Relaxed surfaces of H6K2RuSn (Fm-3m)

Miller indices refer to the conventional cell with roughly a = 8.1 Å. A slab's termination, or an adsorbate's site, needn't be the most stable one. Unless it was free, the lattice is the bulk crystal's, which may come from another functional.

A (111) slab (36 H, 12 K, 6 Ru and 6 Sn atoms), relaxed in r2SCAN with the first 22 atoms held:
60
Lattice="5.6319 0 0 0 9.7548 0 0 0 29.3553" pbc="T T F"
Sn 2.816 1.626 12.378
Sn 0 6.503 12.378
K 0 0 13.528
K 2.816 4.877 13.528
H 1.245 2.533 13.661
H 4.387 2.533 13.661
H 0 4.689 13.661
H 1.571 7.41 13.661
H 4.061 7.41 13.661
H 2.816 9.566 13.661
Ru 0 3.252 14.678
Ru 2.816 8.129 14.678
H 0 1.815 15.694
H 1.245 3.97 15.694
H 4.387 3.97 15.694
H 2.816 6.692 15.694
H 1.571 8.848 15.694
H 4.061 8.848 15.694
K 2.816 1.626 15.827
K 0 6.503 15.827
Sn 0 0 16.977
Sn 2.816 4.877 16.977
Sn 0 3.181 8.146
K 2.816 1.252 8.676
K 0 6.758 8.703
H 2.816 6.03 8.991
H 1.111 9.167 9.121
H 4.521 9.167 9.121
H 1.237 4.183 9.296
H 4.395 4.183 9.296
H 0 1.806 9.493
Ru 2.816 4.687 9.987
Ru 0 0.14 10.126
K 2.816 8.107 10.931
H 1.757 5.497 11.016
H 3.875 5.497 11.016
H 1.365 0.751 11.147
H 4.267 0.751 11.147
H 2.816 3.266 11.09
H 0 8.508 11.13
K 0 3.269 11.462
K 0 3.234 17.894
H 1.365 5.752 18.208
H 4.267 5.752 18.208
H 0 7.75 18.225
H 1.757 1.006 18.339
H 3.875 1.006 18.339
H 2.816 3.237 18.265
K 2.816 8.151 18.424
Ru 0 6.363 19.229
Ru 2.816 1.816 19.368
H 0 4.697 19.862
H 1.237 2.321 20.059
H 4.395 2.321 20.059
H 1.111 7.091 20.234
H 4.521 7.091 20.234
H 2.816 0.473 20.364
K 2.816 5.251 20.679
K 0 9.5 20.653
Sn 0 3.322 21.209

A (111) slab (18 H, 6 K, 3 Ru and 3 Sn atoms), relaxed in r2SCAN with the first 10 atoms held:
30
Lattice="5.6319 0 0 -2.816 4.8774 0 0 0 28.2057" pbc="T T F"
K 0 0 12.378
H -1.245 2.533 12.512
H 1.245 2.533 12.512
H 0 4.689 12.512
Ru 0 3.252 13.528
H 0 1.815 14.544
H -1.245 3.97 14.544
H 1.245 3.97 14.544
K 2.816 1.626 14.678
Sn 0 0 15.827
K 2.816 1.626 7.467
H 0 1.227 7.978
H -1.753 4.264 7.978
H 1.753 4.264 7.978
Ru 0 0 9.062
H 1.466 0.846 9.677
H 4.166 0.846 9.677
H 2.816 3.185 9.677
K 0 3.252 9.821
Sn 2.816 1.626 11.009
K 0 3.252 16.971
H 1.746 1.008 17.444
H 3.886 1.008 17.444
H 2.816 2.861 17.444
Ru 2.816 1.626 18.54
H -1.318 2.49 19.197
H 1.318 2.49 19.197
H 0 4.774 19.197
K 0 0 19.348
Sn 0 3.252 20.473

A (210) slab (36 H, 12 K, 6 Ru and 6 Sn atoms), relaxed in r2SCAN with the first 24 atoms held:
60
Lattice="7.9647 0 0 -3.9824 8.9048 0 0 0 27.6133" pbc="T T F"
H 3.982 5.136 11.922
K 1.991 0.89 12.026
K 5.974 0.89 12.026
H 0 5.55 12.129
H 3.982 2.775 12.709
H -1.76 7.124 12.916
Ru 0 7.124 12.916
H 1.76 7.124 12.916
Sn 3.982 7.124 12.916
H 0 2.568 13.123
H 0 8.698 13.703
K -1.991 4.452 13.807
K 1.991 4.452 13.807
H 0 0.207 13.91
H 0 6.337 14.49
Ru 0 1.781 14.697
H 1.76 1.781 14.697
Sn 3.982 1.781 14.697
H 6.205 1.781 14.697
H 3.982 6.13 14.904
H 0 3.355 15.484
K -1.991 8.014 15.588
K 1.991 8.014 15.588
H 3.982 3.769 15.691
H 0 0.778 8.065
K 1.993 2.42 8.513
K 5.972 2.42 8.513
H 3.982 7.554 8.711
H 3.982 4.128 9.489
Ru 0 0.054 9.588
H 1.767 0.009 9.653
H 6.198 0.009 9.653
Sn 0 8.701 9.671
K -2.19 6.116 10.1
K 2.19 6.116 10.1
H 3.982 1.7 10.332
H 0 1.602 10.516
H 3.982 7.937 11.043
Ru 3.982 3.485 11.12
H 2.226 3.445 11.195
H 5.739 3.445 11.195
Sn 0 3.48 11.25
H 0 8.356 11.619
H 0 0.852 16.034
H -2.314 5.291 16.279
H 2.314 5.291 16.279
Ru 3.982 5.354 16.486
H 3.982 0.966 16.561
H 3.982 6.982 16.892
H 0 7.486 17.184
K 1.838 2.809 17.505
K 6.127 2.809 17.505
H 3.982 4.393 17.886
Ru 3.982 0.075 18.104
H 2.338 0.372 18.076
H 5.626 0.372 18.076
H 3.982 1.584 18.752
Sn 3.982 6.279 18.796
Sn 0 6.72 19.046
H 0 8.761 19.734

A (331) slab (36 H, 12 K, 6 Ru and 6 Sn atoms), relaxed in r2SCAN with the first 25 atoms held:
60
Lattice="5.6319 0 0 2.816 12.2745 0 0 0 27.1189" pbc="T T F"
H 4.387 10.051 11.434
H 6.876 10.051 11.434
Sn 2.816 1.938 11.732
H 1.571 6.1 12.03
H 4.061 6.1 12.03
K 0 0 12.189
H 5.632 12.05 12.242
Ru 5.632 10.336 12.646
H 5.632 8.623 13.05
K 2.816 8.398 13.103
H 1.245 2.299 13.262
H 4.387 2.299 13.262
Sn 5.632 6.46 13.559
H 4.387 10.622 13.857
H 6.876 10.622 13.857
K 2.816 4.522 14.016
H 5.632 4.297 14.069
Ru 5.632 2.584 14.473
K 2.816 0.646 14.93
H 5.632 0.871 14.877
H 1.571 6.821 15.089
H 4.061 6.821 15.089
Sn 2.816 10.982 15.387
H 1.245 2.87 15.684
H 4.387 2.87 15.684
H 5.619 2.435 7.502
K 2.811 3.081 7.604
H 1.121 1.086 7.99
H 4.498 1.081 7.995
Sn 5.629 4.531 8.504
Ru 5.626 1.759 8.953
K 5.619 11.829 9.229
H 5.626 0.147 9.459
H 1.457 5.237 9.768
H 4.165 5.233 9.766
Sn 2.792 9.544 10.145
H 1.294 1.844 10.177
H 4.331 1.844 10.181
K 5.617 7.52 10.201
H 2.798 7.61 10.713
Ru 2.813 5.768 10.86
H 2.815 4.173 11.444
K 5.631 3.882 11.574
K 5.629 9.128 16.033
Ru 2.819 7.476 16.181
H 2.664 9.159 16.469
H 2.806 5.949 16.732
K 5.629 5.409 16.926
H 4.333 11.572 16.879
H 6.966 11.577 16.85
Sn 2.837 2.606 17.208
H 7.334 7.524 17.387
H 3.951 7.587 17.377
Ru 5.658 12.109 18.012
H 5.656 10.482 18.323
K 5.658 1.414 18.454
K 2.858 9.74 18.842
H 2.86 1.114 18.99
H 4.553 11.9 19.176
H 6.773 11.879 19.162

A (311) slab (60 H, 20 K, 10 Ru and 10 Sn atoms), relaxed in r2SCAN with the first 40 atoms held:
100
Lattice="9.7548 0 0 3.2516 10.7843 0 0 0 27.5673" pbc="T T F"
Ru 6.503 3.922 11.773
Ru 8.129 9.314 11.773
H 7.222 2.405 12.304
H 7.94 4.788 12.304
H 8.848 7.797 12.304
H 9.566 10.18 12.304
K 3.252 4.902 12.374
K 4.877 10.294 12.374
H 2.344 2.234 12.583
H 3.97 7.626 12.583
Sn 8.129 0.49 12.974
Sn 9.755 5.882 12.974
H 5.785 4.138 13.366
H 7.41 9.53 13.366
K 4.877 1.471 13.575
H 9.943 1.584 13.644
H 10.662 3.968 13.644
K 6.503 6.863 13.575
H 11.569 6.977 13.644
H 12.288 9.36 13.644
Ru 1.626 2.451 14.175
Ru 3.252 7.843 14.175
H 2.344 0.934 14.706
H 3.063 3.318 14.706
H 3.97 6.327 14.706
H 4.689 8.71 14.706
K 8.129 3.431 14.775
K 9.755 8.824 14.775
H 7.222 0.764 14.984
H 8.848 6.156 14.984
Sn 4.877 4.412 15.376
Sn 6.503 9.804 15.376
H 0.907 2.668 15.767
H 2.533 8.06 15.767
K 0 0 15.976
H 5.066 0.114 16.046
H 5.785 2.497 16.046
K 1.626 5.392 15.976
H 6.692 5.506 16.046
H 7.41 7.889 16.046
H 9.445 0.292 6.843
Sn 10.506 3.574 6.88
Sn 8.175 1.955 7.22
H 1.865 0.71 7.323
H 4.281 9.991 7.985
H 10.813 6.22 8.249
Ru 0.514 0.705 8.251
K 5.427 4.256 8.462
H 4.025 1.725 8.626
H 2.589 6.37 8.618
K 6.844 9.758 8.622
H 10.018 4.393 8.829
H 6.327 6.905 8.845
Ru 1.856 4.985 8.915
H 12.483 10.403 8.879
Sn 2.418 2.398 9.011
H 9.127 1.643 9.114
H 3.328 5.164 9.592
H 1.272 0.377 9.688
K 8.574 6.282 9.878
K 6.277 1.04 10.108
H 7.272 3.662 10.297
H 8.909 9.139 10.278
H 11.128 5.545 10.351
Sn 5.299 7.254 10.418
K 11.58 8.266 10.926
H 6.066 5.616 11.114
H 6.926 8.135 11.099
H 5.14 3.138 11.205
H 7.394 10.721 11.217
K 9.748 2.968 11.259
Ru 6.464 1.01 16.604
Ru 8.083 6.317 16.673
H 10.434 10.337 16.947
K 3.16 1.964 17.053
H 8.552 4.8 17.123
H 7.805 1.84 17.182
H 9.624 6.843 17.54
K 4.768 7.448 17.504
H 3.465 5.073 17.9
H 5.382 10.069 17.962
H 7.249 6.489 18.09
H 5.954 0.884 18.166
H 1.549 3.964 18.322
K 6.149 3.823 18.419
H 0.992 1.107 18.464
K 8.205 9.189 18.513
Sn 11.298 7.207 18.854
K 8.317 0.12 19.213
H 3.719 3.416 19.233
H 3.335 0.61 19.288
Ru 2.692 4.724 19.32
Ru 1.884 0.072 19.468
K 8.996 5.049 19.693
H 4.104 5.384 19.872
H 5.94 9.493 19.915
H 9.968 7.419 20.097
Sn 1.891 2.505 20.176
H 2.399 5.795 20.513
H 2.083 0.005 21.085
